Relaxed structures from a DFT study of monolayer WS2 on a polar monolayer of CuInP2S6; 2×2 on 1×1 cells, the polar layer strained to fit

They can include metastable forms, forms that only their symmetry keeps from distorting, and reference structures, such as a clean host or a free molecule. Many lattices were held, and may come from another functional.

A free-standing sheet (1 Cu, 1 In, 2 P and 6 S atoms), relaxed in r2SCAN+rVV10:
10
Lattice="5.4963 -3.1733 0 5.4963 3.1733 0 0 0 18" pbc="T T F"
S 5.522 -1.213 7.339
S 9.282 -0.958 7.339
S 7.182 2.171 7.339
P 0 0 7.858
In 7.328 0 8.792
P 0 0 10.076
Cu 3.664 0 10.342
S 7.187 -2.109 10.649
S 9.226 0.932 10.649
S 5.572 1.177 10.649

A free-standing sheet (1 Cu, 1 In, 2 P and 6 S atoms), relaxed in rev-vdW-DF2:
10
Lattice="5.4909 -3.1702 0 5.4909 3.1702 0 0 0 18" pbc="T T F"
S 5.473 -1.194 7.319
S 1.72 -0.973 7.319
S 3.788 2.167 7.319
P 0 0 7.843
In 7.321 0 8.765
P 0 0 10.082
Cu 3.661 0 10.375
S 7.183 -2.081 10.669
S 9.193 0.921 10.669
S 5.588 1.161 10.669

A free-standing sheet (1 Cu, 1 In, 2 P, 14 S and 4 W atoms), loosely relaxed in rev-vdW-DF2:
22
Lattice="5.4909 -3.1702 0 5.4909 3.1702 0 0 0 24" pbc="T T F"
S 5.626 -1.014 7.089
S 9.047 -0.961 7.089
S 7.291 1.976 7.089
P 7.321 0 7.612
In 3.661 0 8.519
P 7.321 0 9.857
Cu 0 0 10.19
S 7.437 -2.015 10.438
S 5.518 0.907 10.438
S 9.008 1.108 10.438
S 3.661 0 13.75
S 6.398 -1.581 13.76
S 9.152 -0.009 13.76
S 6.414 1.59 13.76
W 2.75 -1.586 15.336
W 0 0 15.339
W 5.49 0.004 15.336
W 2.742 1.582 15.336
S 6.403 -1.583 16.915
S 3.661 0 16.914
S 9.151 -0.004 16.915
S 6.41 1.586 16.915

A free-standing sheet (1 Cu, 1 In, 2 P, 14 S and 4 W atoms), loosely relaxed in rev-vdW-DF2:
22
Lattice="5.4909 -3.1702 0 5.4909 3.1702 0 0 0 24" pbc="T T F"
S 5.621 -1.009 7.125
S 9.045 -0.968 7.125
S 7.298 1.976 7.125
P 7.321 0 7.647
In 3.661 0 8.568
P 7.321 0 9.887
Cu 0 0 10.225
S 7.427 -2.006 10.483
S 5.531 0.911 10.483
S 9.005 1.095 10.483
S 4.587 -1.581 13.724
S 1.828 -0.011 13.724
S 7.321 0 13.719
S 4.567 1.593 13.724
W 6.411 -1.587 15.302
W 3.661 0 15.301
W 9.151 0.006 15.302
W 6.402 1.582 15.302
S 4.579 -1.582 16.88
S 1.831 -0.005 16.88
S 7.321 0 16.881
S 4.572 1.587 16.88

A free-standing sheet (1 Cu, 1 In, 2 P, 14 S and 4 W atoms), loosely relaxed in rev-vdW-DF2:
22
Lattice="5.4909 -3.1702 0 5.4909 3.1702 0 0 0 24" pbc="T T F"
S 5.624 -1.01 7.028
S 9.045 -0.965 7.028
S 7.295 1.975 7.028
P 7.321 0 7.552
In 3.661 0 8.461
P 7.321 0 9.796
Cu 0 0 10.14
S 7.425 -2.014 10.376
S 5.525 0.917 10.376
S 9.013 1.097 10.376
S 2.739 -1.582 13.814
S 0 0 13.805
S 5.491 -0.008 13.814
S 2.752 1.589 13.814
W 4.572 -1.587 15.39
W 1.83 0.004 15.39
W 7.321 0 15.393
W 4.579 1.583 15.39
S 2.743 -1.583 16.97
S 0 0 16.967
S 5.49 -0.003 16.97
S 2.749 1.586 16.97

A free-standing sheet (1 Cu, 1 In, 2 P, 14 S and 4 W atoms), loosely relaxed in rev-vdW-DF2:
22
Lattice="5.4909 -3.1702 0 5.4909 3.1702 0 0 0 24" pbc="T T F"
S 5.623 -1.01 7.032
S 9.045 -0.966 7.032
S 7.296 1.976 7.032
P 7.321 0 7.556
In 3.661 0 8.466
P 7.321 0 9.799
Cu 0 0 10.147
S 7.425 -2.013 10.382
S 5.526 0.917 10.382
S 9.013 1.096 10.382
S 2.739 -1.581 13.81
S 0 0 13.8
S 5.491 -0.008 13.81
S 2.753 1.589 13.81
W 6.409 -1.587 15.386
W 3.661 0 15.389
W 9.151 0.004 15.386
W 6.403 1.583 15.386
S 8.239 -1.583 16.966
S 0 0 16.963
S 5.492 -0.003 16.966
S 8.233 1.586 16.966

A free-standing sheet (1 Cu, 1 In, 2 P, 14 S and 4 W atoms), loosely relaxed in rev-vdW-DF2:
22
Lattice="5.4909 -3.1702 0 5.4909 3.1702 0 0 0 24" pbc="T T F"
S 5.626 -1.015 7.083
S 9.048 -0.961 7.083
S 7.29 1.975 7.083
P 7.321 0 7.607
In 3.661 0 8.512
P 7.321 0 9.852
Cu 0 0 10.188
S 7.438 -2.016 10.432
S 5.517 0.907 10.432
S 9.009 1.109 10.432
S 6.398 -1.582 13.764
S 3.661 0 13.755
S 9.153 -0.009 13.764
S 6.413 1.591 13.764
W 4.571 -1.586 15.341
W 1.832 0.004 15.341
W 7.321 0 15.341
W 4.579 1.582 15.341
S 6.403 -1.583 16.919
S 3.661 0 16.919
S 9.151 -0.004 16.919
S 6.409 1.587 16.919

A free-standing sheet (1 Cu, 1 In, 2 P, 14 S and 4 W atoms), relaxed in r2SCAN+rVV10:
22
Lattice="5.4963 -3.1733 0 5.4963 3.1733 0 0 0 24" pbc="T T F"
S 5.621 -0.963 7.121
S 9.017 -0.997 7.121
S 7.348 1.961 7.121
P 7.328 0 7.639
In 3.664 0 8.566
P 7.328 0 9.857
Cu 0 0 10.199
S 7.417 -1.992 10.437
S 5.559 0.92 10.437
S 9.01 1.073 10.437
S 4.588 -1.583 13.747
S 1.831 -0.008 13.747
S 7.328 0 13.744
S 4.574 1.591 13.747
W 2.751 -1.589 15.311
W 0 0 15.313
W 5.497 0.004 15.311
W 2.745 1.585 15.311
S 4.583 -1.584 16.876
S 1.833 -0.003 16.876
S 7.328 0 16.875
S 4.577 1.588 16.876

A free-standing sheet (1 Cu, 1 In, 2 P, 14 S and 4 W atoms), loosely relaxed in rev-vdW-DF2:
22
Lattice="5.4909 -3.1702 0 5.4909 3.1702 0 0 0 24" pbc="T T F"
S 3.758 -2.009 7.117
S 1.872 0.921 7.117
S 5.352 1.089 7.117
Cu 7.321 0 7.415
P 3.661 0 7.702
In 0 0 9.025
P 3.661 0 9.943
S 1.96 -1.005 10.475
S 5.382 -0.971 10.475
S 3.641 1.976 10.475
S 6.415 -1.588 13.732
S 3.661 0 13.731
S 9.15 0.009 13.732
S 6.399 1.579 13.732
W 2.742 -1.583 15.311
W 0 0 15.309
W 5.491 -0.004 15.311
W 2.749 1.587 15.311
S 6.409 -1.587 16.889
S 3.661 0 16.889
S 9.152 0.004 16.889
S 6.403 1.584 16.889

A free-standing sheet (1 Cu, 1 In, 2 P, 14 S and 4 W atoms), loosely relaxed in rev-vdW-DF2:
22
Lattice="5.4909 -3.1702 0 5.4909 3.1702 0 0 0 24" pbc="T T F"
S 3.759 -2.01 7.031
S 1.871 0.92 7.031
S 5.352 1.09 7.031
Cu 7.321 0 7.324
P 3.661 0 7.614
In 0 0 8.939
P 3.661 0 9.858
S 1.965 -1.026 10.373
S 5.397 -0.955 10.373
S 3.62 1.982 10.373
S 4.571 -1.589 13.814
S 1.83 0.006 13.814
S 7.321 0 13.806
S 4.581 1.583 13.814
W 6.404 -1.583 15.391
W 3.661 0 15.392
W 9.151 -0.003 15.391
W 6.409 1.586 15.391
S 4.574 -1.587 16.97
S 1.83 0.003 16.97
S 7.321 0 16.969
S 4.578 1.584 16.97

A free-standing sheet (1 Cu, 1 In, 2 P, 14 S and 4 W atoms), loosely relaxed in rev-vdW-DF2:
22
Lattice="5.4909 -3.1702 0 5.4909 3.1702 0 0 0 24" pbc="T T F"
S 3.754 -2.007 7.066
S 1.876 0.923 7.066
S 5.352 1.084 7.066
Cu 7.321 0 7.369
P 3.661 0 7.657
In 0 0 8.961
P 3.661 0 9.904
S 1.947 -0.99 10.428
S 5.375 -0.989 10.428
S 3.66 1.979 10.428
S 8.229 -1.588 13.78
S 0 0 13.77
S 5.492 0.008 13.78
S 8.243 1.58 13.78
W 4.58 -1.584 15.356
W 1.829 -0.004 15.356
W 7.321 0 15.359
W 4.573 1.588 15.356
S 2.749 -1.586 16.935
S 0 0 16.934
S 5.49 0.003 16.935
S 2.743 1.583 16.935

A free-standing sheet (1 Cu, 1 In, 2 P, 14 S and 4 W atoms), loosely relaxed in rev-vdW-DF2:
22
Lattice="5.4909 -3.1702 0 5.4909 3.1702 0 0 0 24" pbc="T T F"
S 3.759 -2.01 7.033
S 1.871 0.92 7.033
S 5.352 1.09 7.033
Cu 7.321 0 7.327
P 3.661 0 7.617
In 0 0 8.943
P 3.661 0 9.859
S 1.966 -1.027 10.376
S 5.397 -0.954 10.376
S 3.619 1.981 10.376
S 4.57 -1.589 13.812
S 1.83 0.006 13.812
S 7.321 0 13.803
S 4.581 1.582 13.812
W 8.239 -1.583 15.389
W 0 0 15.391
W 5.492 -0.003 15.389
W 8.233 1.586 15.389
S 4.573 -1.586 16.968
S 1.831 0.003 16.968
S 7.321 0 16.967
S 4.578 1.583 16.968

A free-standing sheet (1 Cu, 1 In, 2 P, 14 S and 4 W atoms), loosely relaxed in rev-vdW-DF2:
22
Lattice="5.4909 -3.1702 0 5.4909 3.1702 0 0 0 24" pbc="T T F"
S 3.754 -2.007 7.06
S 1.876 0.922 7.06
S 5.352 1.084 7.06
Cu 7.321 0 7.362
P 3.661 0 7.651
In 0 0 8.956
P 3.661 0 9.897
S 1.948 -0.994 10.42
S 5.378 -0.987 10.42
S 3.657 1.98 10.42
S 8.229 -1.588 13.786
S 0 0 13.776
S 5.492 0.008 13.786
S 8.242 1.58 13.786
W 6.402 -1.584 15.362
W 3.661 0 15.362
W 9.153 -0.004 15.362
W 6.409 1.588 15.362
S 2.748 -1.587 16.941
S 0 0 16.941
S 5.491 0.003 16.941
S 2.743 1.584 16.941

A free-standing sheet (1 Cu, 1 In, 2 P, 14 S and 4 W atoms), relaxed in r2SCAN+rVV10:
22
Lattice="5.4963 -3.1733 0 5.4963 3.1733 0 0 0 24" pbc="T T F"
S 3.74 -1.996 7.113
S 1.898 0.932 7.113
S 5.355 1.063 7.113
Cu 7.328 0 7.423
P 3.664 0 7.686
In 0 0 8.972
P 3.664 0 9.904
S 1.954 -0.956 10.429
S 5.347 -1.004 10.429
S 3.692 1.959 10.429
S 6.419 -1.59 13.758
S 3.664 0 13.756
S 9.16 0.008 13.758
S 6.406 1.583 13.758
W 4.583 -1.585 15.321
W 1.832 -0.004 15.321
W 7.328 0 15.323
W 4.577 1.589 15.321
S 6.415 -1.588 16.887
S 3.664 0 16.886
S 9.161 0.003 16.887
S 6.41 1.585 16.887

A free-standing sheet (1 Cu, 1 In, 2 P, 14 S and 4 W atoms), relaxed in rev-vdW-DF2:
22
Lattice="5.4909 -3.1702 0 5.4909 3.1702 0 0 0 24" pbc="T T F"
S 5.621 -1.008 7.119
S 9.044 -0.968 7.119
S 7.298 1.976 7.119
P 7.321 0 7.64
In 3.661 0 8.559
P 7.321 0 9.88
Cu 0 0 10.228
S 7.429 -2.006 10.476
S 5.53 0.91 10.476
S 9.005 1.096 10.476
S 4.583 -1.581 13.729
S 1.83 -0.008 13.729
S 7.321 0 13.725
S 4.569 1.589 13.729
W 2.749 -1.588 15.306
W 0 0 15.308
W 5.491 0.004 15.306
W 2.742 1.584 15.306
S 4.578 -1.583 16.885
S 1.831 -0.003 16.885
S 7.321 0 16.885
S 4.573 1.586 16.885

A free-standing sheet (1 Cu, 1 In, 2 P, 14 S and 4 W atoms), relaxed in rev-vdW-DF2:
22
Lattice="5.4909 -3.1702 0 5.4909 3.1702 0 0 0 24" pbc="T T F"
S 3.757 -2.009 7.117
S 1.872 0.921 7.117
S 5.353 1.088 7.117
Cu 7.321 0 7.415
P 3.661 0 7.701
In 0 0 9.023
P 3.661 0 9.942
S 1.959 -1.002 10.475
S 5.379 -0.973 10.475
S 3.644 1.975 10.475
S 6.413 -1.589 13.732
S 3.661 0 13.731
S 9.152 0.008 13.732
S 6.399 1.581 13.732
W 4.579 -1.583 15.31
W 1.83 -0.004 15.31
W 7.321 0 15.311
W 4.572 1.587 15.31
S 6.409 -1.587 16.889
S 3.661 0 16.889
S 9.152 0.003 16.889
S 6.403 1.584 16.889

A free-standing sheet (1 Cu, 1 In, 2 P and 6 S atoms), relaxed in optB86b-vdW:
10
Lattice="5.4878 -3.1684 0 5.4878 3.1684 0 0 0 18" pbc="T T F"
S 5.47 -1.191 7.322
S 1.721 -0.973 7.322
S 3.785 2.165 7.322
P 0 0 7.843
In 7.317 0 8.769
P 0 0 10.08
Cu 3.659 0 10.355
S 7.181 -2.081 10.666
S 9.187 0.922 10.666
S 5.583 1.158 10.666

A free-standing sheet (1 Cu, 1 In, 2 P, 14 S and 4 W atoms), relaxed in optB86b-vdW:
22
Lattice="5.4878 -3.1684 0 5.4878 3.1684 0 0 0 24" pbc="T T F"
S 5.616 -1.009 7.117
S 9.041 -0.969 7.117
S 7.294 1.977 7.117
P 7.317 0 7.636
In 3.659 0 8.558
P 7.317 0 9.874
Cu 0 0 10.209
S 7.423 -2.006 10.469
S 5.526 0.911 10.469
S 9.001 1.095 10.469
S 4.58 -1.58 13.728
S 1.829 -0.008 13.728
S 7.317 0 13.725
S 4.566 1.588 13.728
W 2.747 -1.587 15.306
W 0 0 15.308
W 5.488 0.004 15.306
W 2.74 1.583 15.306
S 4.576 -1.582 16.886
S 1.83 -0.003 16.886
S 7.317 0 16.885
S 4.57 1.585 16.886

A free-standing sheet (1 Cu, 1 In, 2 P, 14 S and 4 W atoms), relaxed in optB86b-vdW:
22
Lattice="5.4878 -3.1684 0 5.4878 3.1684 0 0 0 24" pbc="T T F"
S 3.754 -2.01 7.114
S 1.871 0.923 7.114
S 5.351 1.087 7.114
Cu 7.317 0 7.428
P 3.659 0 7.697
In 0 0 9.013
P 3.659 0 9.936
S 1.956 -1.003 10.466
S 5.378 -0.973 10.466
S 3.642 1.976 10.466
S 6.41 -1.588 13.734
S 3.659 0 13.732
S 9.146 0.008 13.734
S 6.395 1.58 13.734
W 4.577 -1.582 15.312
W 1.829 -0.004 15.312
W 7.317 0 15.313
W 4.57 1.586 15.312
S 6.405 -1.586 16.892
S 3.659 0 16.891
S 9.147 0.003 16.892
S 6.399 1.583 16.892
